Relaxed structures from a DFT study of Ni on Si's site at the C core of the basal 30° Shockley partial in SiC (P63mc)

They can include metastable forms and reference structures, such as a clean host or a free molecule. Learned potentials proposed many of the starting structures, and made any amorphous part.

The defect in the dipole's cell (C448NiSi447, charge +2, net moment 2 μB), relaxed in r2SCAN:
896
Lattice="19.1785 -20.1684 -0.681 18.2296 20.1684 0.7312 0 0 12.3107" pbc="T T T"
C 20.708 -0.311 0.019
Si 17.148 0.312 0.038
Si 20.817 -2.201 0.14
C 15.394 -0.334 0.094
Ni 11.883 0.316 0.13
C 17.27 -17.957 0.187
Si 20.834 -17.331 0.192
C 20.886 -15.442 0.247
C 20.897 -5.353 0.247
Si 19.106 -4.731 0.235
C 19.052 -2.834 0.166
C 24.435 -2.798 0.192
Si 15.495 -2.227 0.202
Si 26.213 -2.15 0.21
C 15.552 -15.435 0.283
Si 19.113 -14.808 0.258
C 19.14 -12.913 0.29
C 24.499 -12.924 0.312
Si 15.586 -12.288 0.325
Si 20.924 -12.289 0.291
C 15.593 -10.404 0.327
C 20.932 -10.397 0.303
Si 17.37 -9.774 0.304
Si 22.713 -9.762 0.323
C 17.363 -7.88 0.288
C 22.706 -7.86 0.319
Si 15.585 -7.266 0.304
Si 20.918 -7.245 0.286
C 15.565 -5.379 0.279
Si 13.787 -4.768 0.321
Si 24.473 -4.699 0.281
C 13.745 -2.872 0.291
Si 10.287 -2.324 0.349
C 13.805 -12.904 0.365
C 10.257 -10.391 0.43
C 26.287 -10.402 0.382
Si 12.037 -9.777 0.379
Si 28.07 -9.769 0.448
C 12.034 -7.894 0.362
Si 10.254 -7.29 0.422
Si 26.284 -7.215 0.391
C 10.253 -5.415 0.427
C 26.28 -5.3 0.359
C 28.066 -7.855 0.474
Si 8.489 -4.781 0.498
Si 29.895 -4.703 0.538
C 8.508 -2.882 0.536
C 31.672 -5.35 0.592
C 29.937 -2.801 0.595
Si 8.658 0.292 0.612
C 3.224 -2.842 0.665
Si 5.001 -2.22 0.651
Si 31.754 -2.195 0.683
C 5.082 -0.324 0.748
C 31.875 -0.298 0.828
Si 3.326 0.315 0.775
Si 35.421 0.321 0.832
Si 30.148 0.352 0.897
C 3.426 2.204 0.871
Si 7.037 2.801 0.935
C 8.844 2.136 0.981
C 30.203 2.244 1.021
Si 33.742 2.847 0.957
C 7.086 4.692 0.992
Si 5.297 5.344 0.962
Si 7.108 7.864 1.038
Si 28.487 2.974 1.144
Si 10.69 5.295 1.113
Si 32.02 5.377 1.068
C 10.688 7.208 1.118
C 12.486 4.661 1.237
C 28.488 4.824 1.165
Si 26.708 5.424 1.245
C 26.708 7.298 1.235
Si 12.47 7.851 1.2
Si 28.487 7.906 1.175
C 12.464 9.751 1.212
Si 24.926 10.401 1.23
C 24.93 12.284 1.225
Si 12.473 12.921 1.244
C 24.995 2.255 1.324
C 23.181 4.755 1.326
Si 16.077 5.35 1.325
Si 21.401 5.376 1.345
C 16.052 7.244 1.28
C 21.383 7.266 1.311
Si 17.827 7.877 1.303
Si 23.152 7.9 1.286
C 17.817 9.765 1.291
C 23.15 9.778 1.267
Si 14.248 10.388 1.258
Si 19.596 10.4 1.292
C 14.253 12.29 1.279
C 19.603 12.293 1.299
Si 17.827 12.915 1.307
Si 23.159 12.91 1.271
C 17.853 14.805 1.337
C 23.177 14.795 1.302
Si 16.082 15.437 1.335
Si 21.411 15.432 1.337
C 14.336 2.176 1.42
C 19.704 2.215 1.433
Si 12.523 2.751 1.352
Si 17.916 2.838 1.43
Si 23.217 2.87 1.379
C 17.864 4.725 1.359
C 16.132 17.334 1.395
Si 17.923 17.964 1.414
C 23.345 -0.297 1.538
Si 19.807 0.321 1.543
Si 25.067 0.361 1.455
C 18.002 19.859 1.491
C 18.059 -0.323 1.581
Si 14.452 0.285 1.599
C 19.931 -17.959 1.717
Si 18.167 -17.328 1.735
C 16.395 -2.85 1.741
C 21.731 -2.822 1.702
Si 18.152 -2.213 1.694
Si 23.5 -2.184 1.697
C 18.215 -15.44 1.791
Si 16.447 -14.805 1.822
Si 21.79 -14.813 1.795
C 21.817 -12.915 1.827
Si 18.252 -12.29 1.834
Si 23.604 -12.291 1.849
C 18.26 -10.402 1.841
Si 20.039 -9.768 1.839
C 20.031 -7.872 1.827
Si 18.249 -7.255 1.82
C 18.227 -5.366 1.786
C 23.582 -5.333 1.822
Si 16.444 -4.745 1.8
Si 21.782 -4.719 1.78
C 27.203 -2.725 1.822
Si 12.848 -2.28 1.841
C 12.692 -0.429 1.773
C 16.471 -12.913 1.855
Si 12.924 -12.275 1.915
C 12.927 -10.399 1.909
C 23.609 -10.395 1.868
Si 14.704 -9.774 1.87
Si 25.392 -9.76 1.912
C 14.696 -7.884 1.852
C 25.387 -7.847 1.919
Si 12.915 -7.274 1.89
Si 23.597 -7.231 1.862
C 12.898 -5.385 1.877
Si 27.19 -4.663 1.905
Si 9.364 -9.775 1.978
C 9.363 -7.898 1.966
Si 7.591 -7.274 2.023
Si 28.966 -7.227 2.03
C 7.603 -5.393 2.045
C 28.975 -5.318 2.047
Si 11.116 -4.772 1.953
C 11.074 -2.839 1.963
Si 5.84 -4.747 2.106
Si 7.671 -2.252 2.121
Si 29.044 -2.171 2.133
Si 32.582 -4.724 2.155
C 5.884 -2.851 2.162
C 32.631 -2.825 2.221
Si 2.349 -2.208 2.214
C 7.84 -0.357 2.197
Si 34.433 -2.202 2.261
C 2.422 -0.313 2.291
Si 0.667 0.32 2.312
Si 6.022 0.295 2.279
C 29.252 -0.291 2.429
C 34.52 -0.306 2.359
Si 32.766 0.331 2.392
Si 27.621 0.55 2.41
C 6.124 2.179 2.442
Si 4.339 2.824 2.428
C 32.846 2.219 2.491
C 4.392 4.715 2.485
Si 9.778 2.736 2.618
Si 31.099 2.866 2.561
C 9.789 4.647 2.62
C 31.125 4.751 2.613
Si 7.996 5.314 2.556
C 8.006 7.223 2.581
Si 9.791 7.85 2.648
C 27.613 2.364 2.705
Si 29.372 5.42 2.695
C 29.375 7.294 2.705
C 9.786 9.755 2.675
Si 11.569 10.391 2.741
Si 25.843 2.926 2.832
C 25.826 4.793 2.803
Si 13.392 5.317 2.791
Si 24.051 5.401 2.849
C 13.371 7.221 2.751
C 18.72 7.255 2.849
C 24.042 7.283 2.823
Si 15.152 7.863 2.806
Si 20.492 7.887 2.847
Si 25.816 7.906 2.78
C 15.142 9.756 2.803
C 20.486 9.771 2.83
C 25.815 9.779 2.761
Si 16.924 10.393 2.827
Si 22.261 10.404 2.811
C 11.569 12.299 2.768
C 16.931 12.29 2.841
C 22.268 12.293 2.812
Si 15.153 12.914 2.827
Si 20.495 12.916 2.839
C 11.601 2.12 2.889
C 22.355 2.23 2.937
C 15.188 4.707 2.862
C 20.526 4.736 2.896
Si 18.744 5.362 2.89
C 15.178 14.807 2.858
C 20.518 14.803 2.869
Si 18.75 15.436 2.886
C 18.796 17.33 2.942
C 26.053 -0.25 3.013
C 17.034 2.203 2.977
Si 15.237 2.819 2.95
Si 20.573 2.85 2.958
C 15.403 -0.343 3.142
C 20.702 -0.312 3.102
Si 17.151 0.309 3.094
Si 22.446 0.338 3.058
C 19.051 -2.834 3.247
Si 20.815 -2.201 3.221
C 17.27 -17.957 3.265
Si 20.834 -17.332 3.268
C 20.887 -15.442 3.324
Si 19.113 -14.808 3.335
C 20.897 -5.353 3.326
Si 19.105 -4.731 3.314
C 24.447 -2.788 3.269
Si 15.497 -2.233 3.271
Si 26.233 -2.13 3.291
Si 11.779 0.243 3.31
C 15.552 -15.434 3.36
C 13.806 -12.904 3.443
C 19.14 -12.914 3.368
C 24.498 -12.922 3.389
Si 15.586 -12.288 3.402
Si 20.924 -12.289 3.368
C 15.593 -10.405 3.402
C 20.931 -10.398 3.381
Si 17.371 -9.774 3.381
Si 22.713 -9.763 3.401
C 12.034 -7.895 3.44
C 17.365 -7.882 3.364
C 22.705 -7.861 3.397
Si 15.587 -7.268 3.382
Si 20.918 -7.245 3.365
C 15.569 -5.384 3.354
C 26.282 -5.3 3.436
Si 13.79 -4.778 3.401
Si 24.478 -4.693 3.359
C 13.755 -2.894 3.361
C 10.256 -10.39 3.508
C 26.287 -10.402 3.46
Si 12.037 -9.777 3.455
Si 28.07 -9.769 3.525
Si 10.253 -7.291 3.491
Si 26.284 -7.215 3.468
C 10.249 -5.418 3.499
C 28.067 -7.855 3.551
Si 8.477 -4.79 3.589
Si 29.894 -4.704 3.62
C 8.476 -2.914 3.649
Si 10.23 -2.321 3.609
C 31.672 -5.35 3.67
C 3.223 -2.842 3.735
C 29.933 -2.8 3.683
Si 5.001 -2.22 3.72
Si 31.749 -2.191 3.766
C 5.086 -0.324 3.791
Si 3.328 0.314 3.832
Si 8.595 0.269 3.85
C 31.854 -0.293 3.919
Si 35.424 0.321 3.91
C 3.427 2.203 3.945
Si 30.108 0.361 3.991
Si 7.032 2.808 4.021
Si 33.743 2.848 4.034
Si 5.296 5.347 4.04
C 8.811 2.142 4.081
C 30.205 2.243 4.104
C 7.08 4.698 4.071
Si 32.021 5.377 4.146
Si 7.109 7.863 4.115
C 10.215 -0.51 4.175
Si 28.481 2.935 4.229
C 28.484 4.802 4.246
Si 10.697 5.3 4.191
C 10.689 7.211 4.195
C 12.499 4.682 4.321
Si 26.71 5.419 4.323
C 26.708 7.295 4.313
Si 12.471 7.85 4.276
Si 28.486 7.907 4.253
C 12.464 9.751 4.288
C 23.15 9.779 4.345
Si 14.248 10.389 4.336
Si 24.926 10.402 4.306
C 24.931 12.285 4.301
Si 12.473 12.921 4.322
Si 23.159 12.911 4.346
C 24.997 2.264 4.399
Si 12.537 2.792 4.42
C 17.862 4.724 4.436
C 23.181 4.755 4.404
Si 16.074 5.347 4.402
Si 21.402 5.376 4.422
C 16.05 7.243 4.357
C 21.383 7.266 4.388
Si 17.826 7.876 4.38
Si 23.152 7.9 4.364
C 17.817 9.765 4.369
Si 19.596 10.4 4.37
C 14.253 12.29 4.356
C 19.604 12.293 4.377
Si 17.827 12.915 4.384
C 17.853 14.805 4.415
C 23.177 14.795 4.373
Si 16.082 15.437 4.413
Si 21.411 15.432 4.411
Si 25.107 0.378 4.516
C 14.354 2.187 4.494
C 19.701 2.215 4.512
Si 17.913 2.836 4.508
Si 23.218 2.87 4.454
C 16.133 17.333 4.472
Si 17.924 17.963 4.492
C 23.367 -0.289 4.604
Si 19.796 0.321 4.622
C 18.003 19.859 4.571
C 18.04 -0.321 4.663
Si 14.537 0.295 4.668
C 19.933 -17.96 4.794
Si 18.168 -17.329 4.813
C 16.386 -2.846 4.823
C 21.734 -2.819 4.778
Si 18.145 -2.211 4.773
Si 23.505 -2.178 4.77
C 12.851 -0.376 4.765
C 18.215 -15.44 4.869
Si 16.447 -14.805 4.9
Si 21.787 -14.809 4.873
C 16.47 -12.912 4.933
C 21.816 -12.913 4.905
Si 18.252 -12.29 4.912
Si 23.604 -12.292 4.927
C 18.259 -10.402 4.919
C 23.609 -10.395 4.947
Si 14.708 -9.78 4.948
Si 20.038 -9.768 4.917
C 14.707 -7.896 4.93
C 20.03 -7.872 4.905
Si 18.247 -7.255 4.898
Si 23.597 -7.231 4.938
C 18.224 -5.365 4.865
C 23.583 -5.334 4.897
Si 16.44 -4.742 4.879
Si 21.783 -4.718 4.857
C 27.196 -2.732 4.903
Si 12.877 -2.273 4.895
Si 12.925 -12.274 4.993
C 12.928 -10.398 4.987
Si 25.392 -9.76 4.99
C 9.365 -7.891 5.045
C 25.388 -7.847 4.997
Si 12.931 -7.293 4.969
C 12.928 -5.426 4.957
Si 11.156 -4.843 5.025
Si 27.188 -4.664 4.983
C 11.169 -3.013 5.028
Si 9.365 -9.771 5.056
Si 7.588 -7.277 5.104
Si 28.965 -7.228 5.108
C 7.591 -5.404 5.128
C 28.973 -5.321 5.125
Si 5.829 -4.755 5.185
Si 32.584 -4.725 5.231
C 5.845 -2.868 5.244
Si 7.601 -2.25 5.202
Si 29.022 -2.158 5.214
C 32.635 -2.827 5.296
Si 2.356 -2.208 5.292
Si 34.435 -2.202 5.337
C 7.614 -0.355 5.297
C 2.439 -0.312 5.368
C 34.524 -0.307 5.434
Si 0.675 0.318 5.39
Si 5.927 0.307 5.369
C 29.161 -0.264 5.496
Si 32.774 0.332 5.463
C 6.099 2.191 5.521
Si 4.33 2.835 5.506
C 32.848 2.22 5.568
Si 31.102 2.869 5.637
C 4.386 4.722 5.562
Si 7.999 5.315 5.632
Si 9.796 2.746 5.681
C 9.795 4.655 5.696
C 31.126 4.752 5.69
C 8.007 7.224 5.659
Si 9.791 7.851 5.726
C 27.591 2.366 5.782
Si 29.373 5.422 5.765
C 13.372 7.227 5.832
C 29.376 7.295 5.78
C 9.786 9.756 5.753
C 25.816 9.781 5.838
Si 11.569 10.391 5.818
C 11.569 12.3 5.845
C 10.243 -0.518 5.906
C 11.634 2.152 5.948
Si 25.831 2.933 5.91
C 15.187 4.711 5.944
C 25.822 4.797 5.882
Si 13.392 5.327 5.871
Si 24.048 5.404 5.927
C 18.72 7.255 5.926
C 24.042 7.285 5.901
Si 15.153 7.865 5.884
Si 20.493 7.887 5.924
Si 25.816 7.907 5.857
C 15.143 9.758 5.881
C 20.486 9.772 5.907
Si 16.925 10.394 5.905
Si 22.262 10.405 5.888
C 16.932 12.291 5.918
C 22.27 12.294 5.889
Si 15.153 12.914 5.905
Si 20.496 12.916 5.916
C 15.179 14.807 5.936
C 20.52 14.804 5.947
C 22.358 2.231 6.014
Si 15.235 2.824 6.029
Si 20.574 2.849 6.034
C 20.527 4.736 5.973
Si 18.744 5.362 5.967
Si 18.751 15.437 5.963
C 18.8 17.332 6.02
C 25.967 -0.282 6.079
Si 22.453 0.338 6.127
Si 27.603 0.553 6.083
C 17.033 2.205 6.06
C 20.705 -0.311 6.176
Si 11.863 0.267 6.206
Si 17.144 0.312 6.193
C 17.27 -17.957 6.343
Si 20.833 -17.331 6.347
C 19.051 -2.833 6.323
C 24.434 -2.798 6.347
Si 20.817 -2.2 6.297
C 15.393 -0.331 6.252
C 15.552 -15.435 6.439
C 20.886 -15.441 6.402
Si 19.113 -14.808 6.413
C 19.14 -12.913 6.446
Si 20.924 -12.289 6.446
C 17.362 -7.879 6.444
Si 20.918 -7.245 6.442
C 15.563 -5.376 6.435
C 20.897 -5.352 6.403
Si 19.105 -4.73 6.391
Si 24.473 -4.699 6.437
C 13.743 -2.865 6.446
Si 15.493 -2.221 6.359
Si 26.212 -2.15 6.365
C 13.805 -12.904 6.521
C 24.5 -12.924 6.467
Si 15.586 -12.288 6.481
C 15.592 -10.404 6.483
C 20.931 -10.397 6.459
C 26.287 -10.402 6.537
Si 12.037 -9.776 6.535
Si 17.37 -9.773 6.46
Si 22.713 -9.762 6.479
C 12.033 -7.894 6.519
C 22.706 -7.86 6.474
Si 15.584 -7.264 6.459
Si 26.284 -7.214 6.546
C 26.28 -5.3 6.515
Si 13.784 -4.76 6.477
Si 10.249 -2.321 6.497
C 10.257 -10.391 6.586
Si 28.07 -9.768 6.602
C 28.066 -7.855 6.629
Si 10.253 -7.288 6.578
C 10.25 -5.415 6.583
C 31.672 -5.35 6.747
Si 8.479 -4.786 6.654
Si 29.895 -4.703 6.693
C 8.488 -2.906 6.693
Si 8.665 0.251 6.746
C 3.221 -2.844 6.82
C 29.937 -2.8 6.751
Si 4.998 -2.221 6.806
Si 31.754 -2.195 6.838
C 5.074 -0.326 6.904
Si 3.324 0.314 6.931
C 31.875 -0.298 6.983
Si 35.422 0.321 6.988
C 3.424 2.204 7.025
Si 30.148 0.352 7.052
C 8.843 2.118 7.137
Si 7.044 2.793 7.087
Si 33.742 2.847 7.112
C 7.087 4.688 7.146
Si 5.299 5.342 7.116
C 30.203 2.244 7.177
Si 32.02 5.377 7.224
Si 7.109 7.863 7.192
Si 28.487 2.974 7.299
C 28.488 4.824 7.32
Si 10.695 5.303 7.269
C 10.688 7.214 7.274
Si 28.487 7.906 7.33
C 12.495 4.685 7.404
Si 26.708 5.424 7.4
C 16.052 7.246 7.435
C 26.707 7.298 7.39
Si 12.471 7.855 7.354
Si 23.152 7.899 7.442
C 12.464 9.754 7.366
C 17.818 9.766 7.446
C 23.149 9.778 7.423
Si 14.249 10.39 7.413
Si 19.596 10.4 7.448
Si 24.925 10.401 7.385
C 14.253 12.291 7.434
C 24.929 12.282 7.381
Si 12.473 12.921 7.399
Si 23.158 12.91 7.426
C 24.995 2.255 7.48
Si 12.523 2.792 7.495
Si 23.216 2.87 7.534
C 17.864 4.726 7.514
C 23.181 4.754 7.482
Si 16.077 5.352 7.479
Si 21.401 5.376 7.5
C 21.383 7.266 7.466
Si 17.828 7.878 7.458
C 19.604 12.294 7.455
Si 17.828 12.915 7.462
C 17.854 14.805 7.492
C 23.175 14.793 7.457
Si 16.082 15.437 7.49
Si 21.41 15.432 7.492
Si 25.067 0.362 7.61
C 14.337 2.191 7.577
C 19.704 2.216 7.589
Si 17.916 2.839 7.584
C 16.132 17.334 7.55
Si 17.924 17.963 7.569
C 18.004 19.859 7.648
C 18.053 -0.322 7.741
C 23.345 -0.297 7.694
Si 19.804 0.322 7.7
Si 14.448 0.303 7.76
C 19.931 -17.959 7.872
Si 18.168 -17.328 7.891
C 18.215 -15.44 7.947
Si 21.79 -14.813 7.95
C 18.225 -5.364 7.942
Si 21.781 -4.719 7.935
C 16.391 -2.844 7.9
C 21.731 -2.822 7.857
Si 18.15 -2.211 7.851
Si 23.5 -2.184 7.852
C 12.661 -0.349 7.856
Si 16.448 -14.805 7.978
C 16.471 -12.913 8.01
C 21.817 -12.915 7.983
Si 18.252 -12.289 7.99
Si 23.604 -12.291 8.004
C 18.26 -10.401 7.997
C 23.609 -10.395 8.023
Si 14.703 -9.773 8.025
Si 20.038 -9.768 7.995
C 14.695 -7.881 8.007
C 20.03 -7.871 7.983
Si 12.915 -7.269 8.045
Si 18.248 -7.253 7.976
Si 23.597 -7.231 8.017
C 12.896 -5.378 8.033
C 23.582 -5.333 7.978
Si 16.441 -4.74 7.956
C 27.203 -2.725 7.977
Si 12.828 -2.233 7.972
Si 12.925 -12.275 8.071
C 12.927 -10.399 8.065
Si 9.364 -9.774 8.133
Si 25.392 -9.759 8.067
C 9.362 -7.898 8.122
C 25.387 -7.847 8.075
Si 11.116 -4.762 8.103
Si 27.19 -4.663 8.06
C 11.07 -2.833 8.11
Si 7.589 -7.276 8.18
Si 28.966 -7.227 8.186
C 7.599 -5.399 8.204
C 28.975 -5.318 8.202
Si 5.838 -4.75 8.261
Si 32.582 -4.724 8.31
C 5.879 -2.855 8.319
Si 7.664 -2.259 8.271
Si 29.044 -2.171 8.288
C 7.827 -0.366 8.348
C 32.631 -2.825 8.376
Si 2.35 -2.208 8.37
Si 34.433 -2.202 8.416
C 2.425 -0.313 8.45
Si 6.024 0.291 8.43
C 34.52 -0.306 8.515
Si 0.669 0.319 8.47
Si 32.766 0.331 8.548
C 29.252 -0.291 8.584
Si 27.621 0.55 8.565
C 6.121 2.177 8.594
C 32.846 2.219 8.646
Si 4.339 2.823 8.58
C 4.392 4.715 8.639
Si 31.099 2.866 8.717
Si 7.995 5.316 8.708
C 8.005 7.225 8.736
Si 9.77 2.739 8.758
C 9.787 4.651 8.772
C 31.125 4.751 8.769
Si 9.79 7.853 8.802
C 9.786 9.757 8.831
C 27.613 2.364 8.86
Si 13.397 5.337 8.941
Si 29.372 5.42 8.85
C 13.375 7.234 8.909
C 29.375 7.295 8.861
Si 25.816 7.906 8.935
C 25.815 9.779 8.917
Si 11.569 10.392 8.896
C 11.569 12.3 8.923
C 11.596 2.139 9.032
Si 25.843 2.926 8.988
C 15.19 4.715 9.019
C 25.826 4.793 8.958
Si 18.744 5.363 9.046
Si 24.05 5.401 9.004
C 18.72 7.256 9.005
C 24.042 7.283 8.979
Si 15.155 7.868 8.962
Si 20.492 7.887 9.002
C 15.144 9.76 8.959
C 20.486 9.772 8.985
Si 16.926 10.395 8.982
Si 22.261 10.404 8.966
C 16.932 12.292 8.996
C 22.269 12.292 8.968
Si 15.153 12.915 8.983
Si 20.495 12.916 8.995
C 15.178 14.808 9.014
C 20.518 14.803 9.025
Si 18.75 15.436 9.041
C 17.035 2.207 9.134
C 22.355 2.231 9.093
Si 15.241 2.829 9.101
Si 20.573 2.85 9.113
C 20.526 4.737 9.052
C 18.797 17.331 9.099
C 26.054 -0.25 9.168
Si 22.446 0.338 9.213
C 15.387 -0.332 9.301
C 20.701 -0.311 9.258
Si 17.146 0.315 9.255
C 17.27 -17.957 9.42
Si 20.835 -17.332 9.423
C 19.05 -2.833 9.402
C 24.448 -2.788 9.424
Si 15.491 -2.222 9.428
Si 20.815 -2.2 9.376
Si 26.233 -2.13 9.446
Si 11.774 0.274 9.439
C 15.552 -15.434 9.516
C 20.887 -15.442 9.479
Si 19.113 -14.809 9.49
C 19.14 -12.914 9.523
C 24.497 -12.921 9.545
Si 20.924 -12.289 9.523
C 20.931 -10.397 9.536
Si 17.369 -9.772 9.536
C 17.361 -7.878 9.52
Si 15.583 -7.262 9.536
Si 20.918 -7.245 9.52
C 15.561 -5.373 9.509
C 20.896 -5.353 9.481
Si 19.105 -4.73 9.469
Si 24.478 -4.693 9.514
C 13.737 -2.854 9.506
C 13.806 -12.904 9.598
Si 15.586 -12.288 9.557
C 15.592 -10.404 9.557
C 26.287 -10.401 9.615
Si 12.037 -9.776 9.61
Si 22.713 -9.763 9.556
C 12.033 -7.893 9.594
C 22.705 -7.861 9.552
Si 10.253 -7.289 9.645
Si 26.284 -7.215 9.623
C 26.282 -5.3 9.591
Si 13.782 -4.759 9.552
C 10.256 -10.389 9.664
Si 28.07 -9.768 9.68
C 28.067 -7.855 9.706
C 10.249 -5.415 9.652
Si 8.478 -4.79 9.741
Si 10.235 -2.322 9.746
C 31.672 -5.35 9.825
Si 29.894 -4.704 9.775
C 8.48 -2.912 9.801
C 29.933 -2.8 9.838
C 3.225 -2.842 9.893
Si 5.004 -2.221 9.876
Si 31.749 -2.191 9.921
C 5.098 -0.326 9.954
Si 3.334 0.313 9.992
Si 8.591 0.274 9.979
C 31.854 -0.293 10.074
Si 35.424 0.321 10.066
Si 30.108 0.362 10.147
C 3.429 2.202 10.101
C 8.802 2.146 10.224
Si 7.025 2.811 10.168
Si 33.743 2.847 10.19
C 7.077 4.7 10.225
Si 5.294 5.348 10.194
C 10.222 -0.496 10.305
C 30.205 2.243 10.259
Si 10.694 5.305 10.34
Si 32.021 5.377 10.301
C 10.688 7.215 10.349
Si 7.107 7.864 10.269
Si 28.481 2.935 10.384
C 28.484 4.802 10.401
Si 12.472 7.854 10.433
Si 28.486 7.908 10.408
C 12.464 9.753 10.445
Si 12.538 2.813 10.542
C 12.5 4.697 10.469
Si 26.71 5.419 10.478
C 16.051 7.245 10.514
C 21.383 7.266 10.543
C 26.708 7.295 10.468
Si 17.827 7.877 10.536
Si 23.152 7.9 10.519
C 17.817 9.766 10.524
C 23.15 9.778 10.5
Si 14.249 10.39 10.491
Si 19.596 10.4 10.526
Si 24.926 10.402 10.463
C 14.253 12.291 10.512
C 19.604 12.293 10.533
C 24.931 12.285 10.459
Si 12.472 12.921 10.477
Si 17.828 12.915 10.54
Si 23.159 12.91 10.503
C 23.177 14.795 10.531
C 14.352 2.2 10.648
C 24.997 2.264 10.554
Si 23.218 2.871 10.61
C 17.863 4.725 10.593
C 23.181 4.755 10.559
Si 16.076 5.351 10.558
Si 21.402 5.376 10.578
C 17.853 14.805 10.571
Si 16.082 15.437 10.568
Si 21.411 15.432 10.568
C 16.133 17.333 10.628
Si 17.924 17.963 10.647
Si 25.108 0.378 10.671
C 19.701 2.215 10.667
Si 17.913 2.838 10.664
C 18.003 19.859 10.727
C 18.04 -0.32 10.818
C 23.368 -0.289 10.759
Si 14.537 0.318 10.844
Si 19.797 0.321 10.778
C 19.934 -17.96 10.95
C 21.735 -2.819 10.932
Si 18.145 -2.211 10.927
Si 23.505 -2.178 10.925
C 12.824 -0.362 10.891
Si 18.169 -17.329 10.968
C 18.215 -15.44 11.024
Si 21.787 -14.81 11.029
C 18.223 -5.364 11.019
Si 16.438 -4.741 11.034
Si 21.784 -4.718 11.012
C 16.383 -2.844 10.975
Si 16.448 -14.805 11.055
C 16.47 -12.912 11.088
C 21.816 -12.913 11.061
Si 12.925 -12.274 11.148
Si 18.252 -12.29 11.067
Si 23.603 -12.291 11.082
C 12.928 -10.397 11.142
C 18.259 -10.401 11.074
C 23.609 -10.394 11.102
Si 14.708 -9.779 11.102
Si 20.038 -9.768 11.072
Si 25.392 -9.759 11.145
C 14.705 -7.894 11.085
C 20.029 -7.871 11.06
Si 12.931 -7.291 11.122
Si 18.246 -7.254 11.054
Si 23.597 -7.231 11.094
C 12.927 -5.419 11.108
C 23.583 -5.334 11.052
Si 27.188 -4.664 11.138
C 27.196 -2.732 11.058
Si 12.863 -2.272 11.069
Si 9.365 -9.771 11.211
C 9.366 -7.89 11.2
C 25.388 -7.847 11.152
Si 11.153 -4.845 11.179
C 11.166 -3.009 11.179
Si 7.59 -7.276 11.26
Si 28.965 -7.228 11.263
C 7.595 -5.398 11.285
C 28.973 -5.321 11.28
Si 5.831 -4.755 11.341
Si 32.584 -4.725 11.387
C 5.853 -2.865 11.401
Si 7.611 -2.253 11.353
Si 2.357 -2.208 11.448
Si 29.022 -2.158 11.369
C 32.635 -2.827 11.451
Si 34.435 -2.202 11.493
C 7.65 -0.357 11.457
C 2.441 -0.312 11.524
Si 0.676 0.318 11.546
Si 5.941 0.308 11.531
C 34.524 -0.307 11.589
Si 32.774 0.332 11.618
C 29.161 -0.264 11.651
C 6.103 2.191 11.676
C 32.848 2.221 11.723
Si 4.33 2.834 11.662
C 4.387 4.722 11.718
Si 9.766 2.757 11.811
Si 31.102 2.869 11.792
C 9.788 4.662 11.847
C 31.126 4.752 11.845
Si 7.991 5.32 11.785
C 8.005 7.227 11.814
C 10.281 -0.474 11.943
C 27.591 2.366 11.937
Si 29.373 5.423 11.92
C 29.376 7.296 11.935
Si 9.79 7.851 11.881
C 9.786 9.755 11.909
C 25.822 4.797 12.038
Si 13.391 5.323 12.025
C 13.371 7.225 11.989
Si 15.153 7.865 12.041
Si 25.816 7.907 12.012
C 15.142 9.757 12.037
C 25.816 9.781 11.994
Si 11.569 10.391 11.975
Si 22.262 10.405 12.044
C 11.569 12.3 12.001
C 22.269 12.294 12.046
C 11.601 2.194 12.051
Si 25.831 2.933 12.065
C 15.187 4.712 12.101
C 20.527 4.736 12.129
Si 18.745 5.363 12.123
Si 24.048 5.404 12.082
C 18.721 7.255 12.082
C 24.042 7.285 12.056
Si 20.493 7.887 12.08
C 20.486 9.772 12.063
Si 16.925 10.394 12.06
C 16.931 12.29 12.073
Si 15.153 12.914 12.061
Si 20.496 12.916 12.072
C 15.179 14.807 12.091
C 20.52 14.804 12.103
Si 18.751 15.437 12.119
C 25.967 -0.282 12.234
Si 27.603 0.553 12.239
C 17.031 2.205 12.215
C 22.358 2.231 12.17
Si 15.234 2.828 12.187
Si 20.575 2.849 12.19
C 18.8 17.332 12.176
Si 22.454 0.338 12.281
